Relaxed point defects in Li2SnHgZn2S6 (P-4)

Each is one defect in a periodic cell, named by the atoms that it adds and removes. Nearby atoms may have rearranged, and its site needn't be the most stable one. Unless it was free, the lattice is the bulk crystal's, which may come from another functional.

S in place of one Li atom (Hg8Li15S49Sn8Zn16, charge +2, atomic moments summing to 0.7 μB), relaxed in r2SCAN:
96
Lattice="11.2199 0 0 0 11.2199 0 0 0 16.5837" pbc="T T T"
Li 11.216 5.6 0.026
Li 8.432 8.359 0.042
Li 5.602 11.216 0.037
Li 2.802 2.87 0.055
Li 8.386 2.852 0.143
Li 2.849 8.315 0.2
S 6.979 1.378 1.415
S 4.244 4.241 1.423
S 9.881 4.19 1.424
S 1.341 6.98 1.446
S 6.994 6.98 1.416
S 4.245 9.823 1.422
S 9.755 9.754 1.546
S 1.508 1.451 1.561
Sn 5.607 2.811 2.694
Li 8.426 5.586 2.733
Sn 5.629 8.397 2.698
Li 8.385 0.049 2.803
Sn 0.016 2.83 2.773
Li 2.813 5.613 2.757
Sn 11.214 8.365 2.777
Li 2.854 11.146 2.822
S 4.112 1.521 4.19
S 9.728 1.515 4.207
S 1.524 4.124 4.222
S 7.122 4.086 4.176
S 4.112 7.127 4.183
S 9.693 7.082 4.223
S 1.495 9.689 4.211
S 7.12 9.694 4.188
Hg 5.617 5.6 5.512
Hg 5.614 11.214 5.515
Hg 0.002 5.605 5.582
Hg 0.001 11.213 5.558
Zn 2.814 2.806 5.671
Zn 8.41 2.804 5.659
Zn 2.817 8.41 5.662
Zn 8.407 8.407 5.672
S 7.083 1.447 7.024
S 1.479 1.454 7.037
S 9.729 4.149 7.037
S 4.136 4.167 7.033
S 1.489 7.071 7.037
S 7.079 7.052 7.033
S 4.135 9.773 7.026
S 9.737 9.762 7.04
Zn 5.617 2.811 8.249
Zn 2.809 0.002 8.3
Zn -0.001 2.809 8.257
Zn 2.812 5.621 8.313
Zn 8.408 5.602 8.311
Zn 5.599 8.407 8.251
Zn 11.218 8.409 8.259
Zn 8.406 11.218 8.3
S 4.137 1.512 9.555
S 9.732 1.506 9.558
S 1.453 4.145 9.555
S 7.064 4.12 9.573
S 4.146 7.108 9.581
S 9.756 7.084 9.559
S 1.485 9.713 9.56
S 7.07 9.714 9.557
Zn 2.836 2.886 10.92
Zn 8.372 8.344 10.925
Hg 5.584 11.206 10.904
Hg 11.217 11.218 10.876
Zn 8.408 2.818 10.953
Hg 0.002 5.621 11.01
Hg 5.609 5.614 11.006
Zn 2.804 8.407 10.97
S 1.488 1.547 12.314
S 9.718 9.688 12.319
S 7.082 1.491 12.413
S 4.113 4.128 12.444
S 9.694 4.124 12.417
S 1.51 7.115 12.44
S 7.09 7.105 12.449
S 4.098 9.744 12.45
Sn 2.895 0.193 13.739
Li 0.151 2.992 13.711
Li 11.058 8.269 13.746
Sn 8.285 11.055 13.714
Li 5.598 2.822 13.905
Sn 2.814 5.621 13.929
Sn 8.396 5.606 13.922
Li 5.606 8.413 13.919
S 9.954 1.302 14.877
S 1.194 10.009 14.938
S 4.191 1.395 15.239
S 1.404 4.243 15.211
S 7.037 4.179 15.207
S 4.176 7.04 15.214
S 9.816 6.965 15.211
S 7.031 9.837 15.236
S 11.183 0.067 16.01
Li 5.615 5.611 16.579

S in place of one Li atom (Hg8Li15S49Sn8Zn16, charge -2, atomic moments summing to 0.7 μB), loosely relaxed in r2SCAN:
96
Lattice="11.2199 0 0 0 11.2199 0 0 0 16.5837" pbc="T T T"
Li 8.449 8.372 0.019
S 7.003 1.484 1.348
S 4.227 4.258 1.382
S 1.426 7.008 1.38
S 9.95 9.851 1.355
S 1.454 1.409 1.476
S 9.866 4.326 1.49
S 7.011 6.965 1.482
S 4.21 9.877 1.468
Li 8.448 0.031 2.604
Sn 5.601 2.83 2.641
Sn 0.04 8.419 2.648
Sn 0.037 2.851 2.651
Li 2.828 5.636 2.717
Sn 5.628 8.442 2.654
Li 2.819 0.022 2.82
Li 8.429 5.632 2.835
S 9.729 1.536 4.122
S 7.149 9.756 4.126
S 4.124 1.549 4.195
S 1.531 4.135 4.178
S 7.104 4.102 4.18
S 4.127 7.153 4.162
S 9.747 7.164 4.191
S 1.521 9.708 4.189
Hg 0.003 0.033 5.481
Hg 5.644 0.024 5.508
Hg 0.021 5.64 5.528
Hg 5.621 5.633 5.51
Zn 2.81 2.833 5.645
Zn 8.427 2.804 5.61
Zn 2.832 8.429 5.639
Zn 8.432 8.472 5.621
S 1.48 1.471 6.997
S 7.114 1.47 7.015
S 4.137 4.193 7.007
S 9.759 4.152 6.981
S 1.51 7.087 7.016
S 7.096 7.114 6.979
S 4.152 9.794 7
S 9.756 9.811 7.007
Zn 5.62 2.833 8.244
Zn 8.426 5.632 8.241
Zn 2.801 0.009 8.304
Zn 8.441 0.032 8.34
Zn 0.012 2.816 8.279
Zn 2.816 5.63 8.332
Zn 5.624 8.449 8.27
Zn 0.032 8.463 8.251
S 4.147 1.512 9.501
S 1.465 4.156 9.549
S 7.073 4.191 9.484
S 9.791 7.087 9.463
S 9.777 1.517 9.57
S 4.168 7.122 9.555
S 1.45 9.787 9.556
S 7.083 9.758 9.55
Zn 2.814 2.807 10.936
Zn 8.427 2.915 10.928
Zn 8.485 8.404 10.88
Zn 2.803 8.46 10.934
Hg 5.661 0.126 11.039
Hg 5.621 5.603 11.053
Hg 11.187 5.642 11.067
Hg 11.212 0.078 11.184
S 7.062 1.719 12.329
S 9.825 9.584 12.329
S 1.532 1.584 12.417
S 4.099 4.133 12.393
S 9.771 4.117 12.396
S 1.536 7.125 12.385
S 7.164 7.11 12.357
S 4.118 9.771 12.354
Sn 7.852 10.713 13.664
Sn 2.812 0.065 13.85
Li 5.491 8.28 13.758
Li 5.626 2.873 13.864
Sn 2.75 5.574 13.918
Sn 8.483 5.598 13.854
Li 0.055 8.424 13.87
S 10.374 2.014 15.057
S 1.352 4.17 15.106
S 4.27 1.38 15.156
S 7.036 4.291 15.169
S 4.17 6.968 15.159
S 9.865 6.99 15.162
S 1.423 9.908 15.156
S 6.679 9.413 15.391
S 8.993 0.564 15.534
Li 0.076 0.219 16.435
Li 2.796 2.821 16.517
Li 8.595 2.919 16.453
Li 0.045 5.574 16.529
Li 2.83 8.469 16.544
Li 5.631 5.66 16.552
Li 5.629 11.187 16.572

S in place of one Hg atom (Hg7Li16S49Sn8Zn16, charge +2), loosely relaxed in r2SCAN:
96
Lattice="11.2199 0 0 0 11.2199 0 0 0 16.5837" pbc="T T T"
Li 5.604 -0.001 0.001
Li 0.004 5.606 0.011
S 1.485 1.307 1.313
S 9.724 9.9 1.293
S 7.018 1.381 1.431
S 4.234 4.242 1.426
S 6.983 6.981 1.42
S 4.19 9.838 1.439
S 9.872 4.108 1.49
S 1.34 7.108 1.493
Sn 0.238 2.801 2.575
Sn 5.597 8.416 2.649
Sn 10.958 8.403 2.559
Sn 5.618 2.804 2.652
Li 8.387 5.551 2.727
Li 2.816 5.655 2.736
Li 8.35 11.163 2.733
Li 2.868 0.057 2.75
S 4.131 1.526 4.175
S 7.16 4.031 4.187
S 1.56 4.104 4.168
S 9.651 7.097 4.16
S 4.069 7.174 4.185
S 7.092 9.692 4.166
S 9.989 1.273 4.281
S 1.154 9.937 4.302
Hg 5.617 0.002 5.502
Hg 0 5.604 5.466
Hg 5.62 5.603 5.494
S 11.188 11.201 5.46
Zn 2.899 2.846 5.641
Zn 8.315 8.361 5.62
Zn 8.349 2.82 5.781
Zn 2.922 8.354 5.815
S 7.07 1.415 7.049
S 1.564 1.532 7.006
S 4.165 4.188 7.029
S 9.768 4.164 6.998
S 7.059 7.038 7.028
S 1.453 7.051 7
S 9.663 9.696 6.978
S 4.158 9.812 7.052
Zn 2.802 0.018 8.345
Zn 0.011 2.809 8.269
Zn 5.611 2.816 8.297
Zn 2.808 5.612 8.328
Zn 8.417 5.608 8.321
Zn 0.005 8.413 8.271
Zn 5.614 8.411 8.298
Zn 8.419 11.218 8.345
S 9.78 1.48 9.543
S 9.759 7.106 9.543
S 1.449 9.742 9.542
S 4.147 1.501 9.567
S 1.466 4.125 9.553
S 7.082 4.13 9.559
S 4.146 7.096 9.559
S 7.087 9.725 9.562
Zn 8.431 2.807 10.948
Hg 5.617 0.003 11.039
Zn 2.807 2.816 10.977
Hg 0.005 5.616 11.041
Hg 5.614 5.612 11.045
Zn 2.798 8.417 10.951
Zn 8.419 8.41 10.977
Hg 0.003 0.001 11.067
S 1.511 1.506 12.414
S 7.125 1.508 12.388
S 4.101 4.128 12.42
S 9.726 4.114 12.404
S 1.501 7.116 12.409
S 7.128 7.098 12.418
S 4.104 9.72 12.387
S 9.715 9.718 12.416
Li 5.628 2.818 13.849
Li 5.596 8.406 13.844
Sn 2.822 0.002 13.887
Sn 8.404 0.004 13.89
Li 0.019 2.823 13.865
Sn 2.804 5.629 13.909
Sn 8.422 5.595 13.908
Li 11.207 8.402 13.871
S 9.827 1.387 15.149
S 1.401 9.839 15.148
S 6.967 9.857 15.148
S 4.251 1.372 15.154
S 1.404 4.248 15.205
S 7.016 4.221 15.195
S 4.208 7.005 15.195
S 9.822 6.972 15.209
Li 0.002 -0.001 16.481
Li 2.889 2.829 16.504
Li 8.421 2.764 16.547
Li 8.321 8.388 16.488
Li 2.795 8.455 16.549
Li 5.607 5.609 16.553

S in place of one Hg atom (Hg7Li16S49Sn8Zn16, charge +1, atomic moments summing to 0.7 μB), loosely relaxed in r2SCAN:
96
Lattice="11.2199 0 0 0 11.2199 0 0 0 16.5837" pbc="T T T"
Li 5.601 11.215 0
S 1.478 1.386 1.269
S 9.73 9.841 1.258
S 6.993 1.391 1.417
S 4.237 4.248 1.436
S 9.868 4.19 1.43
S 1.354 7.046 1.44
S 6.98 6.979 1.437
S 4.21 9.833 1.445
Sn 0.198 2.851 2.545
Sn 11.018 8.392 2.541
Li 2.858 0.099 2.692
Sn 5.605 2.801 2.67
Li 8.411 5.578 2.745
Li 2.812 5.651 2.747
Sn 5.619 8.424 2.68
Li 8.354 11.144 2.671
S 9.924 1.351 4.034
S 1.209 9.942 4.062
S 4.11 1.532 4.191
S 7.159 4.037 4.183
S 1.555 4.097 4.169
S 9.674 7.131 4.171
S 4.074 7.175 4.195
S 7.124 9.694 4.189
S 11.114 11.172 5.112
Hg 5.619 0.005 5.494
Hg 5.62 5.593 5.519
Hg 11.217 5.606 5.453
Zn 2.815 2.795 5.7
Zn 8.398 8.414 5.7
Zn 8.36 2.816 5.76
Zn 2.933 8.346 5.83
S 7.088 1.413 7.048
S 4.149 4.169 7.029
S 9.772 4.152 7.001
S 7.069 7.043 7.03
S 1.452 7.056 7.01
S 1.509 1.485 7.058
S 9.701 9.703 7.091
S 4.156 9.816 7.061
Zn 2.779 0.036 8.349
Zn 0.027 2.794 8.281
Zn 5.611 2.805 8.293
Zn 2.805 5.608 8.33
Zn 8.421 5.604 8.323
Zn 5.62 8.413 8.305
Zn 11.217 8.416 8.303
Zn 8.438 11.197 8.359
S 4.158 1.496 9.587
S 9.766 1.494 9.574
S 1.467 4.135 9.579
S 7.084 4.119 9.565
S 4.142 7.097 9.569
S 9.76 7.076 9.582
S 1.467 9.729 9.577
S 7.071 9.725 9.594
Hg 0.001 -0.001 11.046
Zn 2.809 2.813 10.98
Zn 8.421 2.802 10.975
Hg 5.615 5.606 11.03
Zn 2.804 8.415 10.977
Zn 8.418 8.402 10.983
Hg 5.609 0 11.055
Hg 0.005 5.604 11.065
S 1.51 1.499 12.423
S 7.119 1.501 12.419
S 4.107 4.126 12.427
S 9.72 4.101 12.433
S 1.505 7.114 12.432
S 7.119 7.091 12.427
S 4.104 9.718 12.421
S 9.715 9.72 12.425
Sn 2.815 0.004 13.904
Li 0.016 2.805 13.88
Li 5.626 2.817 13.86
Sn 2.812 5.626 13.914
Sn 8.414 5.593 13.915
Li 5.599 8.402 13.857
Li 11.212 8.416 13.88
Sn 8.407 11.217 13.904
S 4.252 1.373 15.16
S 9.82 1.38 15.172
S 1.408 4.242 15.193
S 7.006 4.225 15.204
S 4.217 6.997 15.202
S 9.816 6.982 15.191
S 1.403 9.842 15.176
S 6.967 9.848 15.158
Li 11.218 0.003 16.52
Li 2.897 2.848 16.505
Li 8.321 8.371 16.5
Li 8.421 2.786 16.567
Li 0.006 5.617 16.564
Li 5.61 5.611 16.576
Li 2.804 8.436 16.57

S in place of one Zn atom (Hg8Li16S49Sn8Zn15, charge +2), loosely relaxed in r2SCAN:
96
Lattice="11.2199 0 0 0 11.2199 0 0 0 16.5837" pbc="T T T"
Li 8.422 8.413 0.008
S 1.388 1.381 1.397
S 6.974 1.385 1.377
S 4.187 4.233 1.383
S 9.834 4.234 1.401
S 1.378 7.011 1.395
S 6.972 7.002 1.395
S 4.204 9.853 1.402
S 9.829 9.865 1.408
Sn 0.033 2.835 2.624
Sn 5.596 2.819 2.605
Sn -0.001 8.435 2.635
Sn 5.609 8.446 2.639
Li 2.8 0.017 2.728
Li 8.403 0.04 2.718
Li 8.419 5.643 2.716
Li 2.81 5.653 2.716
S 7.097 4.094 4.121
S 9.717 7.17 4.147
S 4.099 1.531 4.151
S 9.713 1.596 4.161
S 1.491 4.152 4.167
S 4.095 7.164 4.154
S 1.508 9.737 4.183
S 7.114 9.726 4.158
Hg 10.962 11.062 5.31
Hg 5.673 5.686 5.403
Hg 5.615 0.019 5.477
Zn 2.95 2.982 5.515
Hg 11.115 5.583 5.509
Zn 8.353 2.822 5.63
Zn 2.794 8.419 5.633
Zn 8.409 8.427 5.62
S 7.078 1.437 7.006
S 4.222 4.198 6.995
S 9.578 4.255 6.963
S 1.464 7.044 6.984
S 7.069 7.097 6.997
S 4.13 9.776 6.999
S 1.63 1.568 7.091
S 9.734 9.759 7.052
Zn 2.942 5.723 8.167
S 0.515 2.802 8.266
Zn 5.66 2.806 8.266
Zn 8.352 5.664 8.328
Zn 0.047 8.417 8.252
Zn 5.602 8.42 8.26
Zn 8.358 11.195 8.325
Zn 2.954 11.106 8.472
S 1.617 4.043 9.503
S 9.758 7.123 9.531
S 4.238 1.447 9.59
S 9.613 1.41 9.644
S 7.061 4.141 9.579
S 4.155 7.104 9.565
S 1.449 9.747 9.586
S 7.049 9.701 9.572
Hg 11.133 0.006 11.042
Zn 8.354 2.804 10.998
Zn 2.798 8.411 10.958
Zn 8.411 8.415 10.983
Zn 2.933 2.633 11.072
Hg 5.612 5.615 11.055
Hg 5.67 11.133 11.148
Hg 11.003 5.714 11.17
S 1.495 1.449 12.414
S 4.104 4.102 12.413
S 9.698 4.058 12.448
S 1.521 7.037 12.36
S 7.126 7.086 12.423
S 4.082 9.681 12.432
S 9.711 9.684 12.447
S 7.103 1.475 12.467
Li 0.02 8.368 13.847
Li 0.018 2.767 13.874
Li 5.601 2.795 13.893
Sn 2.787 5.571 13.933
Li 5.621 8.385 13.871
Sn 2.787 11.176 13.936
Sn 8.399 5.599 13.952
Sn 8.422 11.184 13.954
S 4.201 1.359 15.169
S 9.832 1.372 15.184
S 1.365 4.207 15.19
S 6.987 4.214 15.202
S 4.192 6.981 15.163
S 9.832 6.985 15.178
S 1.365 9.802 15.184
S 6.987 9.813 15.198
Li 2.798 2.793 16.564
Li 8.425 2.798 16.581
Li 5.593 5.621 16.574
Li 11.215 5.617 16.579
Li 2.808 8.416 16.58
Li 0.001 11.216 16.576
Li 5.596 11.21 16.568

S in place of one Zn atom (Hg8Li16S49Sn8Zn15, charge +1, atomic moments summing to 0.7 μB), loosely relaxed in r2SCAN:
96
Lattice="11.2199 0 0 0 11.2199 0 0 0 16.5837" pbc="T T T"
Li 8.439 2.799 -0.002
Li 0.003 5.623 0.002
Li 8.429 8.411 0.007
S 1.378 1.386 1.402
S 6.981 1.39 1.361
S 4.187 4.235 1.364
S 9.846 4.237 1.4
S 1.382 7.022 1.4
S 6.979 7.004 1.394
S 4.213 9.851 1.392
S 9.835 9.862 1.411
Sn 0.033 2.84 2.646
Sn 5.595 2.82 2.59
Sn 5.611 8.444 2.64
Li 2.802 0.015 2.717
Li 8.408 0.047 2.717
Li 2.808 5.644 2.716
Li 8.43 5.645 2.717
Sn 0 8.437 2.651
S 4.104 1.532 4.125
S 7.093 4.096 4.097
S 4.099 7.162 4.148
S 9.713 1.597 4.174
S 1.489 4.158 4.174
S 9.727 7.168 4.158
S 1.506 9.75 4.189
S 7.117 9.729 4.15
Hg 5.68 5.675 5.413
Hg 10.985 11.092 5.356
Hg 5.601 0.012 5.475
Zn 2.941 2.959 5.519
Zn 8.33 2.836 5.634
Hg 11.094 5.549 5.557
Zn 2.793 8.416 5.632
Zn 8.412 8.431 5.621
S 7.052 1.436 7
S 4.22 4.207 6.981
S 9.535 4.248 6.97
S 1.464 7.047 6.982
S 7.054 7.118 6.995
S 4.123 9.773 7
S 1.713 1.53 7.061
S 9.73 9.765 7.056
Zn 2.927 5.713 8.189
S 0.629 2.807 8.268
Zn 5.629 2.806 8.266
Zn 8.322 5.657 8.306
Zn 0.045 8.415 8.256
Zn 5.588 8.426 8.257
Zn 8.333 11.197 8.337
Zn 2.924 11.128 8.448
S 1.701 4.071 9.535
S 9.749 7.111 9.528
S 4.238 1.439 9.606
S 9.573 1.425 9.611
S 7.042 4.133 9.585
S 4.155 7.112 9.571
S 1.445 9.747 9.594
S 7.041 9.688 9.58
Hg 11.097 0.048 10.985
Zn 8.335 2.772 10.995
Zn 2.796 8.416 10.96
Zn 8.416 8.413 10.984
Zn 2.935 2.651 11.079
Hg 5.604 5.614 11.05
Hg 11.02 5.684 11.131
Hg 5.671 11.145 11.138
S 1.492 1.44 12.405
S 4.127 4.094 12.447
S 9.694 4.053 12.434
S 1.52 7.022 12.356
S 7.128 7.085 12.428
S 4.084 9.681 12.439
S 9.719 9.694 12.437
S 7.086 1.478 12.498
Li 0.021 8.37 13.836
Li 0.017 2.763 13.864
Li 5.6 2.788 13.931
Sn 2.795 5.57 13.933
Sn 8.409 5.594 13.941
Li 5.619 8.387 13.876
Sn 2.78 11.177 13.928
Sn 8.425 11.182 13.946
S 4.18 1.354 15.184
S 9.837 1.367 15.182
S 1.36 4.211 15.184
S 7.003 4.221 15.212
S 4.194 6.981 15.17
S 9.84 6.983 15.171
S 1.363 9.799 15.181
S 6.997 9.81 15.199
Li 2.783 2.792 16.568
Li 5.596 5.622 16.576
Li 2.805 8.419 16.579
Li 0.001 11.214 16.577
Li 5.6 11.209 16.561

S in place of one Sn atom (Hg8Li16S49Sn7Zn16, charge +2), loosely relaxed in r2SCAN:
96
Lattice="11.2199 0 0 0 11.2199 0 0 0 16.5837" pbc="T T T"
S 7.017 1.397 1.426
S 4.202 4.209 1.424
S 1.369 6.973 1.402
S 6.993 6.989 1.377
S 4.226 9.835 1.377
S 9.847 9.851 1.402
S 1.092 1.603 1.775
S 10.126 3.996 1.772
Sn 5.609 8.413 2.64
Sn 11.218 8.413 2.639
Li 8.445 0.014 2.715
Sn 5.608 2.803 2.663
Li 2.772 5.59 2.714
Li 8.325 5.692 2.822
Li 2.896 11.136 2.822
S 0 2.804 2.863
S 9.942 1.66 4.131
S 1.29 3.943 4.134
S 4.102 7.106 4.137
S 9.715 7.139 4.145
S 1.508 9.685 4.141
S 7.118 9.717 4.137
S 4.12 1.499 4.156
S 7.103 4.106 4.155
Hg 5.604 5.645 5.544
Hg 5.619 11.179 5.543
Hg 11.135 5.684 5.607
Zn 2.835 8.404 5.615
Zn 8.386 8.422 5.616
Hg 0.098 11.129 5.617
Zn 2.825 2.699 5.658
Zn 8.397 2.907 5.657
S 7.128 1.458 6.959
S 4.091 4.151 6.96
S 9.746 4.162 7.049
S 1.494 7.053 6.986
S 7.094 7.069 7.011
S 4.124 9.759 7.01
S 9.722 9.775 6.99
S 1.471 1.448 7.05
Zn 5.609 2.804 8.217
Zn 8.41 0.008 8.322
Zn 11.218 2.806 8.314
Zn 2.808 5.604 8.32
Zn 8.401 5.624 8.338
Zn -0.001 8.414 8.251
Zn 5.609 8.415 8.27
Zn 2.818 11.206 8.337
S 4.165 1.493 9.53
S 7.051 4.117 9.529
S 9.759 7.11 9.543
S 1.46 9.719 9.542
S 9.752 1.48 9.566
S 1.467 4.13 9.565
S 4.145 7.094 9.554
S 7.072 9.736 9.554
Zn 2.823 2.804 10.945
Zn 8.392 2.806 10.944
Hg -0.001 5.631 11.02
Hg 5.618 5.612 11.022
Zn 2.802 8.413 10.96
Zn 8.417 8.417 10.959
Hg -0.001 11.197 11.018
Hg 5.599 11.218 11.023
S 1.522 1.479 12.379
S 7.096 1.507 12.405
S 4.12 4.105 12.405
S 9.692 4.131 12.379
S 1.492 7.122 12.417
S 7.111 7.111 12.413
S 4.104 9.721 12.414
S 9.724 9.71 12.417
Li 11.217 2.806 13.759
Sn 2.806 0.004 13.892
Sn 8.41 0.005 13.864
Li 5.607 2.806 13.895
Sn 2.804 5.606 13.863
Sn 8.41 5.609 13.891
Li 5.606 8.415 13.878
Li 11.218 8.417 13.922
S 9.84 1.408 15.115
S 1.378 4.199 15.114
S 4.198 1.375 15.214
S 7.018 4.238 15.212
S 4.2 6.969 15.172
S 9.813 6.955 15.226
S 1.403 9.877 15.229
S 7.014 9.859 15.172
Li 8.331 2.676 16.452
Li 2.877 2.928 16.461
Li 0.122 5.653 16.466
Li 11.096 11.181 16.475
Li 5.631 0.004 16.572
Li 5.584 5.606 16.571
Li 2.81 8.397 16.562
Li 8.405 8.431 16.561

Li in place of one S atom (Hg8Li17S47Sn8Zn16, charge +1), relaxed in r2SCAN:
96
Lattice="11.2199 0 0 0 11.2199 0 0 0 16.5837" pbc="T T T"
Li 5.593 5.635 0.024
Li 8.409 8.452 0.047
Li 5.73 11.192 0.037
Li 8.44 2.885 0.06
Li 11.153 5.598 0.063
Li 2.838 8.277 0.056
Li 2.821 0.011 0.195
S 6.968 1.434 1.406
S 9.938 4.123 1.444
S 1.334 7.028 1.435
S 6.986 7.009 1.413
S 4.249 9.816 1.448
S 4.197 4.267 1.467
S 9.821 9.89 1.498
Sn 0.212 2.484 2.419
Sn 5.62 2.85 2.703
Li 8.49 5.546 2.674
Sn 11.181 8.415 2.74
Li 8.365 0.068 2.802
Li 2.718 5.615 2.8
Sn 5.644 8.361 2.763
Li 3.142 10.881 3.235
S 9.664 1.573 4.143
S 1.485 4.042 4.136
S 4.105 1.579 4.201
S 7.096 4.144 4.185
S 9.675 7.127 4.195
S 4.065 7.15 4.202
S 7.078 9.73 4.213
S 1.402 9.712 4.281
Hg 11.217 5.52 5.412
Hg 11.064 0.131 5.532
Hg 5.595 0.051 5.589
Zn 8.422 2.821 5.633
Hg 5.573 5.605 5.558
Zn 2.738 2.876 5.662
Zn 2.748 8.414 5.712
Zn 8.406 8.425 5.681
S 1.442 1.478 7.032
S 9.716 4.189 7.029
S 1.42 7.036 7.021
S 7.058 7.077 7.036
S 4.105 9.785 7.044
S 7.073 1.49 7.05
S 4.099 4.181 7.057
S 9.717 9.782 7.053
Zn 2.761 0.032 8.302
Zn 8.393 0.018 8.326
Zn 5.588 2.835 8.278
Zn 11.191 2.843 8.262
Zn 2.765 5.64 8.328
Zn 8.401 5.628 8.315
Zn 5.59 8.423 8.28
Zn 11.204 8.414 8.253
S 4.106 1.519 9.562
S 9.711 1.54 9.579
S 7.049 4.149 9.576
S 1.428 4.153 9.587
S 4.126 7.112 9.582
S 9.729 7.128 9.572
S 1.443 9.747 9.556
S 7.066 9.733 9.583
Hg 5.608 0.042 10.936
Zn 2.774 8.429 10.941
Hg 11.144 11.208 10.932
Zn 2.792 2.856 10.952
Zn 8.379 2.856 10.991
Hg 5.606 5.63 11.026
Hg 11.164 5.633 11.013
Zn 8.41 8.422 10.995
S 1.446 1.526 12.378
S 7.051 1.529 12.42
S 4.086 4.128 12.438
S 9.679 4.159 12.443
S 7.09 7.131 12.439
S 1.456 7.169 12.414
S 4.1 9.746 12.391
S 9.717 9.748 12.445
Sn 2.773 0.037 13.753
Sn 8.374 0.042 13.869
Li 5.605 2.828 13.922
Li 11.185 2.852 13.85
Sn 8.386 5.649 13.946
Sn 2.766 5.669 13.857
Li 5.601 8.435 13.876
Li 11.209 8.43 13.937
S 1.349 4.299 15.146
S 9.784 1.43 15.151
S 6.983 4.254 15.219
S 4.209 6.991 15.161
S 9.804 7.021 15.227
S 7.012 9.852 15.169
S 4.136 1.314 15.258
S 1.483 9.928 15.278
Li 3.088 3.22 16.273
Li 10.865 10.985 16.331

Li in place of one S atom (Hg8Li17S47Sn8Zn16, charge +3), relaxed in r2SCAN:
96
Lattice="11.2199 0 0 0 11.2199 0 0 0 16.5837" pbc="T T T"
Li 2.859 8.257 0.007
Li 8.432 8.481 0.01
Li 5.754 11.191 0.007
Li 2.878 11.173 0.081
S 9.85 4.195 1.326
S 6.971 7.043 1.335
S 6.982 1.415 1.436
S 1.354 7.007 1.418
S 4.252 9.817 1.415
S 4.195 4.244 1.464
S 9.866 9.93 1.478
Sn 5.617 2.84 2.698
Li 2.772 5.656 2.738
Li 8.326 5.659 2.657
Sn 5.644 8.375 2.717
Sn 11.192 8.409 2.685
Li 8.363 0.029 2.757
Sn 10.771 3.23 3.18
Li 3.224 10.834 3.231
S 9.667 7.112 4.139
S 4.081 1.579 4.19
S 1.47 4.125 4.218
S 7.112 4.135 4.181
S 4.091 7.139 4.171
S 1.435 9.693 4.222
S 7.076 9.737 4.183
S 9.649 1.496 4.319
Hg 5.577 0.022 5.584
Hg 5.593 5.644 5.569
Zn 8.373 8.417 5.635
Zn 2.8 2.802 5.727
Hg 11.126 5.754 5.691
Zn 2.8 8.415 5.673
Hg 0.052 11.18 5.72
Zn 8.282 2.848 5.763
S 4.109 4.192 7.026
S 9.699 4.177 7.048
S 7.07 7.081 7.022
S 4.108 9.775 7.036
S 9.685 9.76 7.031
S 1.464 1.493 7.079
S 7.02 1.458 7.08
S 1.48 7.09 7.06
Zn 2.798 0.006 8.347
Zn 8.384 0.006 8.348
Zn 5.562 2.849 8.307
Zn 11.183 2.844 8.316
Zn 5.6 8.418 8.282
Zn 11.182 8.429 8.297
Zn 2.797 5.616 8.356
Zn 8.372 5.646 8.351
S 4.111 1.514 9.569
S 9.71 1.519 9.57
S 1.431 4.158 9.58
S 7.04 4.152 9.57
S 4.146 7.099 9.569
S 9.73 7.115 9.575
S 1.442 9.744 9.556
S 7.072 9.717 9.577
Hg 5.622 0.029 10.941
Zn 2.791 2.852 10.949
Zn 2.789 8.413 10.925
Zn 8.38 2.855 10.975
Hg 11.164 5.622 11.037
Zn 8.409 8.413 10.999
Hg 11.145 11.199 10.961
Hg 5.606 5.629 11.054
S 1.454 1.519 12.361
S 7.062 1.528 12.396
S 4.093 4.112 12.425
S 9.681 4.141 12.436
S 7.096 7.122 12.441
S 1.467 7.155 12.391
S 4.127 9.717 12.359
S 9.726 9.729 12.439
Sn 2.799 0.016 13.699
Sn 8.373 0.035 13.834
Li 11.2 2.835 13.828
Sn 2.775 5.658 13.826
Li 5.625 2.818 13.886
Sn 8.387 5.635 13.928
Li 0.002 8.391 13.906
Li 5.607 8.426 13.881
S 9.806 1.404 15.126
S 1.38 4.26 15.126
S 4.221 6.957 15.144
S 4.174 1.286 15.204
S 6.996 4.237 15.22
S 9.807 6.999 15.229
S 7.033 9.847 15.157
S 1.521 9.884 15.22
Li 3.201 3.235 16.166
Li 10.84 10.855 16.172
Li 8.347 2.731 16.526
Li 0.061 5.664 16.53
Li 5.585 5.612 16.579
